Relaxed structures: MoCu3Se4

In MoCu3Se4, every Se atom was replaced by S or Te. Each began in the structure of MoCu3Se4, and the atoms and the lattice relaxed within its symmetry.

MoCu3Se4 (P-43m), relaxed in PBEsol (our DFT code):
{"group": "P-43m", "cell": {"a": 5.515}, "sites": [["Cu", "3d", 0, 0, 0.5], ["Mo", "1a", 0, 0, 0], ["Se", "4e", 0.2538, 0.2538, 0.2538]]}

MoCu3Se4 (P-43m), relaxed in HSE06 (our DFT code):
{"group": "P-43m", "cell": {"a": 5.687}, "sites": [["Cu", "3d", 0, 0, 0.5], ["Mo", "1a", 0, 0, 0], ["Se", "4e", 0.2436, 0.2436, 0.2436]]}

MoCu3Se4 (P-43m), relaxed in LDA (CP2K):
{"group": "P-43m", "cell": {"a": 5.469}, "sites": [["Cu", "3d", 0, 0, 0.5], ["Mo", "1a", 0, 0, 0], ["Se", "4e", 0.2561, 0.2561, 0.2561]]}

MoCu3S4 (P-43m), spin-polarized, relaxed in PBEsol (our DFT code):
{"group": "P-43m", "cell": {"a": 5.366}, "sites": [["Cu", "3d", 0, 0, 0.5], ["Mo", "1a", 0, 0, 0], ["S", "4e", 0.2453, 0.2453, 0.2453]]}

MoCu3Te4 (P-43m), relaxed in HSE06 (our DFT code):
{"group": "P-43m", "cell": {"a": 5.959}, "sites": [["Cu", "3d", 0, 0, 0.5], ["Mo", "1a", 0, 0, 0], ["Te", "4e", 0.2519, 0.2519, 0.2519]]}

MoCu3Te4 (P-43m), relaxed in LDA (CP2K):
{"group": "P-43m", "cell": {"a": 5.758}, "sites": [["Cu", "3d", 0, 0, 0.5], ["Mo", "1a", 0, 0, 0], ["Te", "4e", 0.2636, 0.2636, 0.2636]]}

MoCu3S4 (P-43m), held on the lattice of MoCu3Se4, spin-polarized, relaxed in r2SCAN (our DFT code):
{"group": "P-43m", "cell": {"a": 5.605}, "sites": [["Cu", "3d", 0, 0, 0.5], ["Mo", "1a", 0, 0, 0], ["S", "4e", 0.2346, 0.2346, 0.2346]]}

MoCu3S4 (P-43m), held on the lattice of MoCu3Se4, spin-polarized, relaxed in PBEsol (our DFT code):
{"group": "P-43m", "cell": {"a": 5.515}, "sites": [["Cu", "3d", 0, 0, 0.5], ["Mo", "1a", 0, 0, 0], ["S", "4e", 0.238, 0.238, 0.238]]}
